Relaxed structures: P-3m1 Ta2C(01-11) on Fm-3m Ag(110)

4 cells of Ta2C(01-11) on 6 of Ag(110), with [1-213] along [1-10]; the film is strained by +3.0% and −1.6% in the plane and −0.3% along its normal. The learned potential PET-MAD placed the film on the substrate, for up to three pairs of terminations. DFT then relaxed up to 6 Å on each side of the interface, with the rest of the substrate held and the rest of the film rigid, and the same atoms of each slab alone.

The interface (48 Ag, 20 C and 40 Ta atoms), relaxed in r2SCAN+rVV10:
108
Lattice="-5.7737 0 0 -2.8869 -12.248 0 0 0 35.84" pbc="T T F"
Ag -7.217 -10.206 7.034
Ag -4.33 -10.206 7.034
Ag -4.33 -6.123 7.034
Ag -1.443 -6.123 7.034
Ag -4.33 -2.04 7.034
Ag -1.443 -2.04 7.034
Ag -5.771 -8.164 8.357
Ag -2.884 -8.164 8.357
Ag -5.771 -4.082 8.357
Ag -2.884 -4.082 8.357
Ag -5.771 0.001 8.357
Ag -2.884 0.001 8.357
Ag -7.213 -10.206 9.857
Ag -4.326 -10.206 9.857
Ag -7.213 -6.123 9.857
Ag -4.326 -6.123 9.857
Ag -4.326 -2.04 9.857
Ag -1.439 -2.04 9.857
Ag -5.773 -8.165 11.28
Ag -2.886 -8.165 11.28
Ag -5.773 -4.082 11.28
Ag -2.886 -4.082 11.28
Ag -5.773 0.001 11.28
Ag -2.886 0.001 11.28
Ag -4.355 -6.201 12.624
Ag -1.467 -6.217 12.694
Ag -4.323 -1.962 12.699
Ag -7.205 -10.205 12.771
Ag -4.332 -10.206 12.769
Ag -1.434 -1.937 12.753
Ag -5.811 -4.096 14.009
Ag -2.878 -4.023 14.016
Ag -2.883 -12.172 14.28
Ag -5.761 -12.119 14.316
Ag -2.884 -8.335 14.316
Ag -5.76 -8.357 14.462
Ag -4.164 -6.016 15.273
Ag -7.127 -6.021 15.44
Ag -4.546 -2.233 15.484
Ag -1.625 -2.192 15.637
Ag -7.401 -10.24 16.053
Ag -4.592 -9.852 16.852
Ag -2.961 -4.263 17
Ag -3.454 -0.403 16.964
Ag -0.591 -0.135 17.025
Ag -2.567 -7.779 17.082
Ag -5.796 -4.119 17.067
Ag -5.367 -7.18 17.218
Ta -1.7 -2.45 19.082
Ta -6.804 -5.578 19.21
Ta -5.291 -11.63 19.256
C -7.137 -10.526 19.321
Ta -6.102 -8.69 19.258
C -2.103 -7.462 19.312
C -2.789 -4.357 19.28
C -3.492 -1.299 19.278
Ta -3.178 -9.382 19.53
Ta -3.895 -6.247 19.517
Ta -4.585 -3.171 19.525
Ta -5.287 -0.147 19.564
Ta -1.905 -7.382 21.531
Ta -2.604 -4.303 21.513
Ta -3.312 -1.262 21.534
Ta -6.946 -10.449 21.56
C -3.014 -9.302 21.675
C -3.729 -6.23 21.663
C -4.443 -3.174 21.666
C -5.158 -0.121 21.692
Ta -0.524 -2.033 21.848
Ta -4.132 -11.223 21.876
Ta -4.86 -8.154 21.867
Ta -5.576 -5.091 21.859
Ta -2.778 -9.232 23.844
Ta -3.499 -6.17 23.844
Ta -4.221 -3.108 23.844
Ta -4.943 -0.046 23.844
C -3.899 -11.166 24.033
C -4.621 -8.104 24.033
C -5.343 -5.042 24.033
C -6.065 -1.98 24.033
Ta -5.739 -10.037 24.226
Ta -6.461 -6.975 24.226
Ta -1.409 -3.913 24.226
Ta -2.131 -0.851 24.226
Ta -3.672 -11.138 26.217
Ta -4.394 -8.076 26.217
Ta -5.115 -5.014 26.217
Ta -5.837 -1.952 26.217
C -5.513 -9.97 26.398
C -6.235 -6.908 26.398
C -1.183 -3.846 26.398
C -1.904 -0.784 26.398
Ta -6.624 -11.866 26.51
Ta -7.346 -8.804 26.51
Ta -2.294 -5.742 26.51
Ta -3.016 -2.68 26.51
Ta -5.417 -9.944 28.51
Ta -6.139 -6.882 28.51
Ta -1.087 -3.82 28.51
Ta -1.808 -0.758 28.51
C -6.492 -11.811 28.814
Ta -8.256 -10.613 28.765
C -7.213 -8.749 28.814
Ta -3.204 -7.551 28.765
C -2.161 -5.687 28.814
Ta -3.926 -4.489 28.765
C -2.883 -2.625 28.814
Ta -4.647 -1.427 28.765

The strained slab of P-3m1 Ta2C(01-11) alone (20 C and 40 Ta atoms), relaxed in r2SCAN+rVV10:
60
Lattice="-5.7737 0 0 -2.8869 -12.248 0 0 0 23.04" pbc="T T F"
C -7.164 -10.522 6.697
C -2.112 -7.46 6.697
C -2.834 -4.398 6.697
C -3.556 -1.336 6.697
Ta -5.366 -11.696 6.767
Ta -6.088 -8.634 6.767
Ta -6.81 -5.572 6.768
Ta -1.758 -2.51 6.767
Ta -3.175 -9.342 7.033
Ta -3.897 -6.28 7.033
Ta -4.618 -3.218 7.033
Ta -5.34 -0.156 7.033
Ta -6.968 -10.454 9.008
Ta -1.916 -7.392 9.008
Ta -2.638 -4.33 9.008
Ta -3.359 -1.268 9.008
C -3.031 -9.31 9.168
C -3.752 -6.248 9.168
C -4.474 -3.187 9.168
C -5.196 -0.125 9.168
Ta -4.156 -11.226 9.356
Ta -4.878 -8.164 9.356
Ta -5.599 -5.102 9.356
Ta -0.547 -2.04 9.356
Ta -2.794 -9.244 11.33
Ta -3.515 -6.182 11.33
Ta -4.237 -3.12 11.33
Ta -4.959 -0.058 11.33
C -3.915 -11.178 11.519
C -4.637 -8.116 11.519
C -5.359 -5.054 11.519
C -6.08 -1.992 11.519
Ta -5.755 -10.049 11.712
Ta -6.477 -6.987 11.712
Ta -1.425 -3.925 11.712
Ta -2.147 -0.863 11.712
Ta -3.688 -11.15 13.703
Ta -4.41 -8.088 13.703
Ta -5.131 -5.026 13.703
Ta -5.853 -1.964 13.703
C -5.529 -9.982 13.884
C -6.25 -6.92 13.884
C -1.198 -3.858 13.884
C -1.92 -0.796 13.884
Ta -6.64 -11.878 13.996
Ta -7.362 -8.816 13.996
Ta -2.31 -5.754 13.996
Ta -3.032 -2.692 13.996
Ta -5.433 -9.956 15.996
Ta -6.155 -6.894 15.996
Ta -1.103 -3.832 15.996
Ta -1.824 -0.77 15.996
C -6.508 -11.823 16.301
Ta -8.272 -10.625 16.251
C -7.229 -8.761 16.301
Ta -3.22 -7.563 16.251
C -2.177 -5.699 16.301
Ta -3.942 -4.501 16.251
C -2.899 -2.637 16.301
Ta -4.663 -1.439 16.251
